Relaxed point defects in InGaAuAgO4 (Pmma)

Each is one defect in a periodic cell, named by the atoms that it adds and removes. Nearby atoms may have rearranged, and its site needn't be the most stable one. Unless it was free, the lattice is the bulk crystal's, which may come from another functional.

Ga in place of one Au atom (Ag12Au11Ga13In12O48, charge +1, atomic moments summing to 0.9 μB), loosely relaxed in r2SCAN:
96
Lattice="0 0 10.8967 0 -9.485 5.4484 12.4233 0 0" pbc="T T T"
In 0.054 -0.003 0.001
O 7.168 -1.562 1.049
Ag 9.321 -1.565 0.954
O 11.473 -1.561 1.052
O 1.07 -3.162 1.929
O 5.146 -3.163 1.924
Au 3.108 -3.139 1.888
Ga 0.016 -1.593 2.729
Ga 6.201 -1.596 2.724
O 7.262 -3.166 3.515
Au 9.319 -3.165 3.549
O 11.376 -3.163 3.519
O 7.25 -0.01 3.494
Au 9.319 -0.016 3.525
O 11.387 -0.009 3.498
O 1.003 -4.752 4.399
O 5.21 -4.752 4.393
Ag 3.106 -4.748 4.447
O 1.012 -1.577 4.399
O 5.204 -1.58 4.394
Ag 3.108 -1.536 4.419
In 6.221 -6.332 5.438
In 12.413 -6.331 5.443
In 0.007 -3.17 5.446
In 6.211 -3.173 5.442
In 6.229 -0.007 5.443
In 12.408 -0.005 5.448
Ag 9.318 -7.931 6.395
Ag 9.319 -4.747 6.412
Ag 9.319 -1.59 6.429
O 7.182 -7.932 6.484
O 11.453 -7.931 6.49
O 7.202 -4.756 6.488
O 11.437 -4.753 6.493
O 7.203 -1.593 6.487
O 11.436 -1.592 6.492
Au 3.106 -6.405 7.349
Au 3.108 -3.22 7.313
Au 3.107 -0.017 7.321
O 1.214 -9.454 7.374
O 5.001 -9.455 7.37
O 1.063 -6.34 7.377
O 5.148 -6.341 7.371
O 1.067 -3.182 7.369
O 5.149 -3.183 7.364
O 1.059 -0.006 7.368
O 5.154 -0.009 7.364
Ga 3.108 -9.066 7.741
Ga 6.224 -7.907 8.169
Ga 12.412 -7.906 8.174
Ga 6.217 -4.747 8.167
Ga 12.42 -4.746 8.174
Ga 6.221 -1.586 8.167
Ga 12.417 -1.584 8.172
O 7.267 -6.335 8.955
Au 9.317 -6.34 8.986
O 11.368 -6.333 8.959
O 7.266 -3.169 8.963
Au 9.319 -3.172 9.003
O 11.373 -3.167 8.967
O 7.26 -0.006 8.976
Au 9.318 -0.01 9.021
O 11.377 -0.005 8.98
O 0.998 -4.754 9.849
O 5.218 -4.753 9.844
O 1.012 -1.592 9.837
Ag 3.108 -1.63 9.832
O 5.204 -1.595 9.832
O 0.991 -7.907 9.859
O 5.22 -7.909 9.855
Ag 3.108 -4.74 9.939
Ag 3.105 -7.898 10.121
In 6.234 -6.325 10.891
In 12.402 -6.324 10.896
In 0.009 -3.164 10.894
In 6.211 -3.164 10.891
In 6.161 -0.007 10.894
O 7.21 -7.912 11.941
Ag 9.318 -7.914 11.884
O 11.426 -7.91 11.946
O 7.205 -4.739 11.94
Ag 9.32 -4.727 11.87
O 11.434 -4.736 11.944
O 1.061 -6.327 12.814
Au 3.106 -6.317 12.754
O 5.152 -6.328 12.808
Ga 6.215 -7.913 13.613
Ga 12.421 -7.911 13.618
Ga 6.21 -4.75 13.612
Ga 0.003 -4.748 13.618
O 7.264 -6.331 14.408
Au 9.317 -6.331 14.448
O 11.37 -6.329 14.412
O 1.014 -7.9 15.289
Ag 3.106 -7.891 15.292
O 5.198 -7.903 15.284

Au in place of one O atom (Ag12Au13Ga12In12O47, charge +1), loosely relaxed in r2SCAN:
96
Lattice="0 0 10.8967 0 -9.485 5.4484 12.4233 0 0" pbc="T T T"
In 6.155 -0.009 0.034
Ag 9.272 -1.579 0.957
O 11.381 -1.587 0.987
O 7.168 -1.573 1.078
O 0.99 -0.03 1.807
Au 3.056 -0.016 1.849
O 1.036 -3.153 1.859
Au 3.087 -3.137 1.88
O 5.134 -3.153 1.968
O 5.101 -0.002 1.967
Ga 12.404 -1.598 2.646
Ga 6.216 -4.727 2.771
Ga 6.185 -1.579 2.758
O 11.34 -3.157 3.447
Au 9.292 -3.161 3.534
O 7.268 -0.018 3.52
Au 9.308 0 3.547
O 7.246 -3.159 3.558
O 0.988 -1.604 4.318
O 0.966 -4.715 4.355
O 5.185 -4.726 4.441
O 5.219 -1.559 4.453
Ag 3.109 -1.543 4.463
Ag 3.073 -4.647 4.587
In 12.382 -6.303 5.35
In 12.373 -3.157 5.388
In 0.112 -0.001 5.403
In 6.157 -6.315 5.481
In 6.191 -3.159 5.49
In 6.305 -0.016 5.483
Ag 9.214 -7.903 6.336
O 11.319 -7.904 6.329
Ag 9.273 -4.746 6.408
O 11.383 -4.743 6.437
Ag 9.331 -1.568 6.402
O 11.445 -1.543 6.414
O 7.133 -7.906 6.516
O 7.169 -4.749 6.527
O 7.221 -1.607 6.544
O 1.002 -6.295 7.261
Au 3.067 -6.306 7.302
O 1.034 -3.169 7.309
Au 3.083 -3.181 7.335
O 5.109 -6.32 7.417
O 5.129 -3.169 7.419
O 1.075 -0.052 7.393
O 5.169 -0.04 7.436
Au 3.114 -0.188 7.535
Ga 12.142 -7.911 7.996
Ga 12.402 -4.731 8.097
Ga 12.396 -1.598 8.113
Ga 6.184 -7.906 8.194
Ga 6.19 -4.747 8.209
Ga 6.216 -1.597 8.223
O 11.368 -9.453 8.935
O 11.374 -6.365 8.937
O 11.34 -3.173 8.895
O 11.342 0 8.88
O 7.274 -6.312 8.967
Au 9.314 -6.332 8.997
O 7.247 -3.168 9.006
Au 9.292 -3.171 8.983
O 7.253 -0.008 9.024
Au 9.296 -0.004 8.988
Au 1.808 -7.912 9.343
O 0.992 -4.723 9.765
O 0.962 -1.608 9.798
O 5.321 -7.903 9.889
Ag 3.112 -4.79 9.896
O 5.222 -4.768 9.903
O 5.185 -1.6 9.889
Ag 3.072 -1.67 10.027
In 12.377 -3.17 10.835
In 12.37 -0.025 10.794
In 0.125 -6.327 10.854
In 6.312 -6.31 10.93
In 6.192 -3.166 10.939
Ag 3.613 -7.888 11.151
Ag 9.338 -4.756 11.849
Ag 9.381 -7.901 11.862
O 11.532 -7.903 11.851
O 11.453 -4.785 11.862
O 7.231 -7.906 12.014
O 7.226 -4.719 11.991
O 1.076 -6.272 12.854
O 5.172 -6.283 12.889
Au 3.115 -6.136 13.003
Ga 0.012 -7.905 13.576
Ga 12.399 -4.726 13.566
Ga 6.227 -7.904 13.681
O 11.346 -6.328 14.335
Au 9.3 -6.324 14.442
O 7.256 -6.318 14.474
O 0.969 -7.91 15.262
O 5.182 -7.905 15.325
Ag 3.076 -7.919 15.397

Au in place of one O atom (Ag12Au13Ga12In12O47, charge -1), loosely relaxed in r2SCAN:
96
Lattice="0 0 10.8967 0 -9.485 5.4484 12.4233 0 0" pbc="T T T"
Au 3.545 -0.712 0.732
O 7.271 -1.65 1.006
Ag 9.381 -1.538 0.982
O 11.509 -1.483 1.127
Au 3.096 -3.214 1.938
O 5.166 -3.21 1.91
O 1.027 -3.183 2.019
O 5.338 -0.028 1.972
Ga 6.251 -1.583 2.7
Ga 12.402 -4.714 2.796
Ga 12.375 -1.616 2.835
O 7.252 -3.18 3.497
Au 9.288 -3.144 3.584
O 11.336 -3.123 3.593
O 7.306 -0.021 3.576
Au 9.332 0 3.655
O 5.189 -4.778 4.366
O 5.192 -1.605 4.369
Ag 3.093 -1.536 4.413
Ag 3.079 -4.777 4.483
O 0.964 -4.705 4.477
O 0.981 -1.563 4.493
In 6.194 -6.355 5.412
In 6.18 -3.192 5.402
In 6.177 -0.021 5.423
In 0.169 -9.442 5.512
In 12.391 -6.286 5.513
In 12.378 -3.136 5.522
Ag 9.34 -7.902 6.407
Ag 9.273 -4.75 6.418
Ag 9.292 -1.556 6.424
O 7.247 -7.889 6.456
O 11.437 -7.898 6.539
O 7.172 -4.776 6.451
O 7.183 -1.617 6.454
O 11.37 -4.71 6.552
O 11.402 -1.528 6.55
Au 3.075 -3.286 7.153
O 5.113 -6.378 7.335
O 5.118 -3.23 7.299
O 5.146 -0.012 7.345
Au 3.061 -6.33 7.361
O 1.01 -6.193 7.44
O 1.034 -3.145 7.392
Au 1.782 -9.215 7.684
Ga 6.205 -7.949 8.141
Ga 6.169 -4.784 8.125
Ga 6.249 -1.611 8.128
Ga 12.398 -4.666 8.23
Ga 12.357 -1.521 8.222
Ga 12.28 -7.762 8.29
O 7.21 -6.36 8.932
O 7.253 -3.233 8.903
O 7.303 -0.012 8.914
O 11.374 -9.449 9.042
Au 9.253 -6.321 9.023
O 11.308 -6.264 9.047
Au 9.295 -3.195 8.991
O 11.34 -3.138 9.014
Ag 3.083 -1.882 9.408
O 5.172 -7.93 9.83
O 5.18 -4.764 9.812
O 0.938 -1.58 9.828
O 5.292 -1.622 9.764
O 0.963 -4.697 9.918
Ag 3.072 -7.878 9.976
O 0.957 -7.794 10.01
Ag 3.074 -4.782 9.958
In 6.165 -6.35 10.863
In 6.208 -3.186 10.859
In 6.299 -0.031 10.871
In 12.415 -9.43 10.968
In 12.363 -6.243 11.001
In 0.009 -3.103 10.958
O 7.181 -7.917 11.907
Ag 9.285 -7.888 11.883
O 7.183 -4.783 11.897
Ag 9.283 -4.708 11.869
O 11.386 -7.857 12.02
O 11.387 -4.658 12.014
Au 3.095 -9.421 12.758
Au 3.081 -6.313 12.821
O 5.125 -6.345 12.797
O 1.041 -9.428 12.874
O 1.029 -6.272 12.898
Ga 6.216 -7.924 13.587
Ga 6.188 -4.764 13.582
Ga 12.393 -7.859 13.683
O 7.254 -6.319 14.37
Au 9.342 -9.456 14.483
O 11.387 -9.421 14.511
Au 9.294 -6.289 14.458
O 11.342 -6.268 14.473
O 5.258 -7.942 15.258
O 0.994 -7.813 15.326
Ag 3.128 -7.917 15.389

In in place of one O atom (Ag12Au12Ga12In13O47, charge +1), loosely relaxed in r2SCAN:
96
Lattice="0 0 10.8967 0 -9.485 5.4484 12.4233 0 0" pbc="T T T"
In 6.201 0.001 0.076
Ag 9.338 -1.603 0.927
O 11.441 -1.579 0.986
O 7.243 -1.605 1.061
Au 1.922 -0.034 1.615
O 1.042 -3.218 1.864
Au 3.094 -3.137 1.925
O 5.144 -3.129 2.001
Ga 12.379 -1.696 2.672
Ga 6.176 -4.74 2.783
Ga 6.358 -1.584 2.772
O 11.331 -3.212 3.445
O 11.487 -0.002 3.362
Au 9.444 -0.001 3.52
O 7.252 -3.18 3.59
Au 9.293 -3.2 3.554
O 7.413 -0.002 3.613
O 0.971 -4.758 4.34
O 0.95 -1.638 4.321
O 5.266 -1.497 4.429
Ag 3.066 -4.972 4.523
O 5.169 -4.733 4.464
Ag 3.035 -2.229 4.833
In 0.062 -0.001 5.345
In 12.398 -6.331 5.372
In 12.358 -3.184 5.384
In 6.176 -6.32 5.51
In 6.172 -3.154 5.51
Ag 9.343 -7.877 6.376
O 11.449 -7.912 6.439
O 11.39 -4.757 6.425
Ag 9.272 -4.74 6.405
Ag 9.319 -1.595 6.43
O 11.425 -1.56 6.402
O 7.246 -7.878 6.507
O 7.157 -4.733 6.551
O 7.207 -1.626 6.586
O 1.044 -6.273 7.315
O 1.033 -3.175 7.3
O 1.058 0.001 7.291
Au 3.095 -6.342 7.382
Au 3.071 -3.18 7.383
O 5.109 -3.157 7.448
O 5.32 -9.48 7.506
O 5.145 -6.35 7.451
Ga 12.381 -7.792 8.125
Ga 12.39 -4.71 8.103
Ga 12.393 -1.579 8.072
Ga 6.365 -7.9 8.221
Ga 6.177 -4.744 8.231
Ga 6.18 -1.577 8.25
O 11.333 -6.279 8.894
O 11.321 -3.16 8.885
In 3.755 -9.471 8.955
O 7.256 -6.305 9.038
Au 9.296 -6.291 9.002
O 7.22 -3.167 9.031
Au 9.274 -3.168 8.996
O 7.237 0.001 9.034
Au 9.286 0.001 8.994
O 0.957 -1.621 9.714
O 0.953 -7.851 9.769
O 0.971 -4.731 9.787
O 5.268 -7.982 9.877
O 5.173 -4.753 9.912
O 5.174 -1.57 9.927
Ag 3.059 -1.51 9.93
Ag 3.069 -4.504 9.958
Ag 3.037 -7.243 10.303
In 12.362 -6.304 10.834
In 12.394 -3.159 10.818
In 12.391 -0.003 10.764
In 6.373 -9.484 10.994
In 6.176 -6.328 10.96
In 6.174 -3.162 10.958
Ag 9.322 -7.884 11.875
O 11.428 -7.926 11.85
Ag 9.271 -4.741 11.854
O 11.389 -4.734 11.874
O 7.208 -7.857 12.034
O 7.157 -4.747 12.002
Au 3.11 -9.483 12.755
O 1.032 -6.313 12.757
O 5.161 -9.482 12.863
Au 3.071 -6.299 12.854
O 5.111 -6.323 12.901
Ga 12.395 -7.909 13.523
Ga 12.39 -4.778 13.552
Ga 6.181 -7.906 13.7
O 11.339 -9.484 14.33
O 11.324 -6.333 14.338
Au 9.275 -6.325 14.448
O 7.221 -6.318 14.482
O 0.967 -7.87 15.17
Ag 3.064 -7.98 15.388
O 5.173 -7.914 15.379

In in place of one O atom (Ag12Au12Ga12In13O47, charge +3), loosely relaxed in r2SCAN:
96
Lattice="0 0 10.8967 0 -9.485 5.4484 12.4233 0 0" pbc="T T T"
O 7.28 -1.633 0.99
O 11.558 -1.506 1.079
O 1.056 -3.211 1.938
O 5.129 -3.22 1.895
O 5.29 -0.091 1.96
Ga 6.472 -1.581 2.715
Ga 12.304 -1.718 2.795
In 3.563 -0.91 2.76
O 7.24 -3.178 3.531
O 11.328 -3.193 3.543
Au 9.282 -3.185 3.569
O 7.355 -0.019 3.563
O 1.01 -1.556 4.337
O 5.135 -1.549 4.286
O 5.166 -4.754 4.386
O 0.969 -4.718 4.401
Ag 3.068 -4.784 4.5
Ag 3.024 -1.784 5.215
In 6.181 -6.344 5.44
In 12.368 -6.278 5.433
In 6.139 -3.185 5.437
In 6.21 -0.011 5.448
In 12.403 -3.152 5.467
Ag 9.33 -7.891 6.39
Ag 9.264 -4.718 6.408
Ag 9.28 -1.587 6.392
O 7.195 -7.92 6.481
O 11.498 -7.92 6.512
O 7.154 -4.754 6.476
O 11.378 -4.712 6.497
O 7.136 -1.619 6.461
O 11.425 -1.546 6.453
Au 2.177 -8.709 6.866
O 5.112 -6.333 7.366
O 1.014 -6.197 7.373
Au 3.077 -6.187 7.352
O 5.107 -3.188 7.393
O 1.037 -3.134 7.393
O 5.118 -0.01 7.364
Au 3.077 -3.221 7.453
Ga 12.391 -1.545 8.142
Ga 6.244 -7.921 8.162
Ga 12.298 -7.724 8.23
Ga 6.188 -4.768 8.163
Ga 12.367 -4.661 8.179
Ga 6.182 -1.603 8.172
O 11.471 -9.468 8.874
O 7.238 -3.181 8.944
O 7.242 -0.024 8.937
Au 9.402 -9.479 8.97
O 7.227 -6.347 8.957
Au 9.26 -6.303 8.998
O 11.309 -6.248 8.984
Au 9.288 -3.145 8.992
O 11.342 -3.109 8.972
Au 9.286 0.001 8.975
O 5.189 -7.959 9.809
O 0.978 -7.849 9.81
O 5.183 -4.77 9.845
O 0.979 -4.719 9.847
O 0.987 -1.554 9.815
Ag 3.09 -7.892 9.86
O 5.189 -1.595 9.865
Ag 3.09 -1.533 9.896
Ag 3.084 -4.76 9.982
In 0.002 -9.454 10.865
In 6.181 -6.345 10.886
In 12.386 -6.271 10.906
In 6.211 -3.192 10.875
In 0.013 -3.138 10.885
In 6.237 -0.027 10.877
Ag 9.29 -7.899 11.848
Ag 9.403 -1.581 11.795
O 7.175 -7.914 11.934
O 11.409 -7.883 11.896
O 7.18 -4.769 11.942
Ag 9.287 -4.743 11.858
O 11.4 -4.688 11.942
Au 3.075 -6.318 12.745
O 1.044 -9.441 12.801
Au 3.085 -9.44 12.785
O 1.035 -6.302 12.803
O 5.109 -6.346 12.805
Au 3.095 -3.34 12.781
Ga 6.192 -7.921 13.613
Ga 12.38 -7.874 13.577
Ga 6.177 -4.78 13.606
Ga 12.392 -4.77 13.615
O 11.343 -9.456 14.375
O 7.226 -6.337 14.406
Au 9.277 -6.33 14.438
O 11.334 -6.319 14.397
Ag 3.095 -7.864 15.234
O 5.19 -7.935 15.295
O 0.976 -7.84 15.259
In 12.387 -9.458 16.244

In in place of one O atom (Ag12Au12Ga12In13O47, charge +2, atomic moments summing to 0.8 μB), loosely relaxed in r2SCAN:
96
Lattice="0 0 10.8967 0 -9.485 5.4484 12.4233 0 0" pbc="T T T"
O 7.283 -1.637 0.994
O 11.541 -1.505 1.064
O 1.046 -3.2 1.923
O 5.142 -3.221 1.899
O 5.299 -0.086 1.966
Ga 6.473 -1.588 2.723
Ga 12.307 -1.709 2.779
In 3.573 -0.865 2.863
O 7.254 -3.199 3.525
O 11.326 -3.195 3.522
Au 9.287 -3.199 3.557
O 7.372 -0.015 3.563
O 0.967 -1.57 4.345
O 5.217 -1.568 4.313
O 5.167 -4.758 4.39
O 0.967 -4.712 4.386
Ag 3.067 -4.769 4.484
Ag 3.015 -1.799 5.275
In 6.174 -6.346 5.442
In 12.376 -6.277 5.417
In 6.153 -3.187 5.443
In 12.394 -3.148 5.456
In 6.227 -0.02 5.456
Ag 9.32 -7.878 6.375
Ag 9.264 -4.72 6.402
Ag 9.285 -1.583 6.404
O 7.199 -7.915 6.478
O 11.459 -7.889 6.486
O 7.155 -4.759 6.481
O 11.375 -4.706 6.481
O 7.152 -1.624 6.488
O 11.417 -1.54 6.455
Au 2.101 -8.777 6.908
Au 3.082 -6.214 7.35
O 5.12 -6.344 7.373
O 1.017 -6.17 7.36
O 5.111 -3.197 7.405
O 1.033 -3.132 7.385
O 5.123 -0.012 7.375
Au 3.075 -3.241 7.475
Ga 12.389 -1.54 8.138
Ga 6.248 -7.93 8.164
Ga 12.32 -7.733 8.195
Ga 6.187 -4.774 8.169
Ga 12.371 -4.662 8.167
Ga 6.185 -1.606 8.182
O 11.47 -9.457 8.856
Au 9.41 -9.47 8.963
O 7.234 -6.347 8.957
Au 9.268 -6.303 8.991
O 11.314 -6.252 8.962
O 7.238 -3.189 8.955
Au 9.287 -3.151 8.993
O 11.338 -3.114 8.961
O 7.242 -0.024 8.953
O 5.209 -7.961 9.821
O 0.967 -7.837 9.811
O 0.975 -4.712 9.841
O 0.984 -1.558 9.796
Ag 3.09 -7.884 9.884
O 5.185 -4.777 9.851
O 5.192 -1.6 9.87
Ag 3.089 -1.539 9.909
Ag 3.081 -4.773 9.996
In 0.002 -9.453 10.851
In 6.185 -6.353 10.888
In 12.378 -6.269 10.888
In 6.208 -3.197 10.884
In 0.01 -3.129 10.875
In 6.227 -0.03 10.891
Ag 9.287 -4.742 11.845
Ag 9.4 -1.575 11.795
O 7.179 -7.918 11.946
Ag 9.29 -7.9 11.85
O 11.404 -7.883 11.887
O 7.183 -4.782 11.939
O 11.394 -4.686 11.923
Au 3.073 -6.317 12.743
O 1.04 -9.44 12.789
Au 3.084 -9.429 12.799
O 5.11 -6.352 12.808
O 1.031 -6.29 12.781
Au 3.095 -3.315 12.759
Ga 6.187 -7.924 13.622
Ga 12.374 -7.867 13.563
Ga 6.175 -4.78 13.604
Ga 12.392 -4.76 13.597
Au 9.288 -9.484 14.431
O 11.344 -9.455 14.38
O 7.22 -6.341 14.41
Au 9.272 -6.324 14.43
O 11.325 -6.303 14.379
O 0.966 -7.816 15.208
Ag 3.085 -7.86 15.263
O 5.185 -7.938 15.302
In 12.418 -9.442 16.252

In in place of one Ag atom (Ag11Au12Ga12In13O48, charge +2), loosely relaxed in r2SCAN:
96
Lattice="0 0 10.8967 0 -9.485 5.4484 12.4233 0 0" pbc="T T T"
Ag 9.32 -1.569 0.978
O 7.194 -1.566 1.054
O 11.445 -1.566 1.054
O 1.067 -3.153 1.936
O 5.149 -3.153 1.937
Au 3.108 -3.148 1.9
Au 3.107 -0.014 1.943
Ga 6.219 -4.734 2.733
Ga 12.421 -4.735 2.731
Ga 0.002 -1.588 2.73
Ga 6.214 -1.587 2.73
O 7.264 -3.152 3.536
O 11.375 -3.154 3.533
Au 9.319 -3.144 3.578
Ag 3.108 -4.771 4.435
O 1.012 -4.75 4.4
O 5.203 -4.749 4.402
O 1.005 -1.568 4.413
O 5.211 -1.568 4.414
Ag 3.108 -1.604 4.507
In 0.004 -6.326 5.44
In 6.211 -6.326 5.442
In 0.01 -3.175 5.456
In 6.205 -3.175 5.457
In 6.261 -0.026 5.463
In 12.378 -0.026 5.461
Ag 9.319 -7.902 6.389
Ag 9.32 -4.755 6.432
Ag 9.32 -1.616 6.443
O 7.199 -7.906 6.478
O 11.439 -7.906 6.476
O 7.193 -4.761 6.508
O 11.446 -4.761 6.506
O 7.208 -1.607 6.509
O 11.432 -1.608 6.508
O 1.072 -9.473 7.393
O 5.143 -9.474 7.393
O 1.073 -6.337 7.401
Au 3.108 -6.315 7.422
O 5.142 -6.337 7.402
O 1.069 -3.172 7.385
Au 3.108 -3.17 7.351
O 5.147 -3.172 7.385
Ga 6.245 -7.907 8.156
Ga 12.393 -7.907 8.155
Ga 6.218 -4.741 8.186
Ga 12.421 -4.741 8.184
Ga -0.001 -1.592 8.176
Ga 6.216 -1.592 8.177
O 7.255 -9.46 8.976
Au 9.319 -9.457 9.015
O 11.383 -9.462 8.974
O 7.254 -6.356 8.983
Au 9.318 -6.36 9.022
O 11.382 -6.357 8.98
O 7.263 -3.174 8.983
Au 9.319 -3.177 9.026
O 11.374 -3.174 8.98
O 7.258 0 8.953
Au 9.319 -0.001 8.995
O 11.38 -0.001 8.95
In 3.106 -7.956 9.752
O 1.012 -1.576 9.844
O 5.202 -1.576 9.845
O 1.072 -7.908 9.865
O 5.142 -7.908 9.866
O 1.002 -4.756 9.863
O 5.212 -4.756 9.864
Ag 3.107 -1.558 9.866
Ag 3.107 -4.727 9.97
In 6.251 -6.3 10.915
In 12.386 -6.3 10.913
In 0.01 -3.153 10.903
In 6.205 -3.152 10.905
In 0.001 -0.001 10.885
In 6.214 -0.001 10.886
O 7.198 -7.904 11.926
Ag 9.319 -7.898 11.879
O 11.441 -7.905 11.925
Ag 9.319 -4.703 11.893
O 7.208 -4.719 11.959
O 11.431 -4.719 11.957
Au 3.108 -9.459 12.695
Au 3.108 -6.325 12.725
O 1.07 -9.48 12.792
O 5.145 -9.48 12.792
O 1.066 -6.324 12.803
O 5.149 -6.324 12.804
Ga 0.007 -7.903 13.614
Ga 6.208 -7.903 13.615
O 7.26 -6.329 14.408
Au 9.319 -6.327 14.448
O 11.378 -6.33 14.405
O 1.018 -7.907 15.291
Ag 3.107 -7.911 15.302
O 5.197 -7.906 15.292

In in place of one Ag atom (Ag11Au12Ga12In13O48, charge +1, atomic moments summing to 0.9 μB), loosely relaxed in r2SCAN:
96
Lattice="0 0 10.8967 0 -9.485 5.4484 12.4233 0 0" pbc="T T T"
In 6.213 0 0.001
O 7.199 -1.58 1.044
Ag 9.321 -1.583 0.952
O 11.442 -1.576 1.04
O 1.065 -3.153 1.93
Au 3.108 -3.155 1.883
O 5.152 -3.157 1.936
Ga 6.221 -4.742 2.732
Ga 12.419 -4.737 2.724
Ga 6.22 -1.585 2.726
Ga 12.421 -1.582 2.722
O 7.267 -3.162 3.527
O 11.373 -3.159 3.522
Au 9.319 -0.001 3.533
Au 9.32 -3.161 3.564
Ag 3.108 -4.76 4.424
O 1.011 -4.741 4.394
O 5.206 -4.744 4.402
O 0.992 -1.563 4.409
O 5.226 -1.569 4.413
Ag 3.109 -1.652 4.492
In 0.017 -6.32 5.447
In 0.008 -3.162 5.447
In 12.354 -0.005 5.447
In 6.196 -6.325 5.453
In 6.213 -3.166 5.452
In 6.281 -0.009 5.451
Ag 9.319 -7.89 6.386
Ag 9.32 -4.744 6.404
Ag 9.321 -1.611 6.441
O 7.199 -7.902 6.49
O 11.44 -7.899 6.484
O 7.194 -4.749 6.499
O 11.446 -4.744 6.492
O 7.215 -1.596 6.506
O 11.427 -1.594 6.501
Au 3.109 -3.165 7.341
O 1.065 -9.479 7.386
Au 3.109 -9.469 7.402
O 5.152 -9.483 7.39
O 1.066 -6.33 7.395
Au 3.108 -6.338 7.412
O 5.149 -6.333 7.4
O 1.067 -3.157 7.377
O 5.152 -3.163 7.381
Ga 6.235 -7.901 8.171
Ga 12.403 -7.897 8.165
Ga 6.218 -4.741 8.183
Ga 12.422 -4.736 8.174
Ga 6.221 -1.584 8.177
Ga 12.419 -1.58 8.173
O 7.271 -9.483 8.958
O 11.367 -9.48 8.952
O 7.269 -6.326 8.969
Au 9.318 -6.323 8.992
O 11.367 -6.321 8.961
O 7.265 -3.162 8.978
Au 9.319 -3.167 9.016
O 11.373 -3.159 8.97
O 7.265 0 8.971
Au 9.319 -0.003 9.011
O 1.01 -1.57 9.841
O 5.206 -1.574 9.845
O 0.995 -7.898 9.851
O 5.216 -7.903 9.855
O 0.996 -4.746 9.854
Ag 3.105 -4.739 9.94
O 5.215 -4.748 9.86
Ag 3.108 -1.556 9.875
In 3.105 -8.189 10.048
In 6.243 -6.312 10.901
In 12.389 -6.308 10.896
In 0.011 -3.154 10.894
In 6.203 -3.159 10.901
O 7.213 -7.897 11.948
Ag 9.318 -7.884 11.905
O 11.423 -7.893 11.945
Ag 9.318 -4.713 11.883
O 11.43 -4.726 11.947
O 7.206 -4.731 11.953
Au 3.107 -9.469 12.708
Au 3.106 -6.324 12.725
O 1.052 -9.476 12.8
O 5.162 -9.482 12.804
O 1.058 -6.319 12.808
O 5.154 -6.322 12.814
Ga 6.215 -7.903 13.622
Ga 12.421 -7.898 13.619
O 11.374 -9.482 14.414
O 7.262 -6.326 14.424
O 11.375 -6.321 14.418
Au 9.318 -6.322 14.467
O 1.011 -7.903 15.29
Ag 3.108 -7.918 15.313
O 5.203 -7.908 15.294
In 0.004 -9.481 16.341

In in place of one Au atom (Ag12Au11Ga12In13O48, charge +2), loosely relaxed in r2SCAN:
96
Lattice="0 0 10.8967 0 -9.485 5.4484 12.4233 0 0" pbc="T T T"
O 7.187 -1.566 1.042
Ag 9.318 -1.576 0.955
O 11.45 -1.563 1.045
O 1.073 -3.127 1.927
Au 3.107 -3.089 1.904
O 5.141 -3.131 1.922
Ga 6.238 -1.603 2.727
Ga 12.398 -1.6 2.73
O 7.263 -3.166 3.52
O 11.374 -3.164 3.523
O 7.254 -0.008 3.506
Au 9.318 -0.01 3.541
O 11.381 -0.006 3.509
Au 9.318 -3.159 3.557
Ag 3.107 -4.753 4.44
O 1.013 -4.742 4.395
O 5.202 -4.745 4.39
O 1.026 -1.572 4.394
O 5.185 -1.576 4.39
Ag 3.106 -1.605 4.531
In 0.009 -6.33 5.44
In 6.206 -6.334 5.435
In 0.001 -3.173 5.448
In 6.214 -3.175 5.444
In 6.222 -0.006 5.447
In 12.414 -0.002 5.452
Ag 9.319 -7.911 6.396
Ag 9.319 -4.763 6.412
Ag 9.32 -1.594 6.42
O 7.19 -7.924 6.485
O 11.449 -7.922 6.489
O 7.191 -4.768 6.493
O 11.447 -4.764 6.497
O 7.2 -1.595 6.478
O 11.441 -1.592 6.484
Au 3.108 -3.194 7.317
Au 3.108 -0.014 7.317
O 1.116 -9.477 7.377
O 5.098 -9.478 7.372
O 1.079 -6.362 7.378
Au 3.107 -6.406 7.37
O 5.135 -6.365 7.371
O 1.071 -3.178 7.365
O 5.146 -3.18 7.36
O 1.067 -0.004 7.365
O 5.15 -0.007 7.361
In 3.107 -9.292 7.714
Ga 6.255 -7.896 8.178
Ga 12.381 -7.893 8.182
Ga 6.22 -4.741 8.172
Ga 12.416 -4.737 8.176
Ga 0 -1.584 8.165
Ga 6.218 -1.587 8.161
O 7.267 -0.003 8.946
O 11.373 -0.001 8.949
O 7.265 -6.333 8.962
Au 9.318 -6.339 8.998
O 11.371 -6.33 8.966
O 7.265 -3.166 8.958
Au 9.319 -3.166 8.999
O 11.374 -3.162 8.961
Au 9.32 -0.003 9
O 1.018 -7.916 9.844
O 5.193 -7.919 9.84
O 5.21 -4.752 9.839
O 1.002 -4.75 9.844
O 1.01 -1.581 9.842
Ag 3.108 -1.61 9.85
O 5.207 -1.583 9.837
Ag 3.106 -4.721 9.918
Ag 3.105 -7.842 10.139
In 6.219 -6.319 10.892
In 12.417 -6.318 10.896
In 0.007 -3.159 10.89
In 6.208 -3.162 10.886
In 6.224 -0.005 10.864
In 12.414 -0.003 10.868
O 7.2 -7.902 11.928
Ag 9.319 -7.895 11.871
O 11.438 -7.899 11.934
O 7.195 -4.731 11.942
Ag 9.319 -4.725 11.873
O 11.443 -4.728 11.947
O 1.069 -6.316 12.817
Au 3.107 -6.313 12.775
O 5.146 -6.32 12.811
Ga 0.002 -7.906 13.612
Ga 6.214 -7.909 13.608
Ga 6.214 -4.751 13.615
Ga 12.422 -4.748 13.621
O 7.261 -6.332 14.409
O 11.376 -6.33 14.413
Au 9.319 -6.332 14.453
O 1.017 -7.91 15.293
Ag 3.107 -7.921 15.303
O 5.196 -7.914 15.288
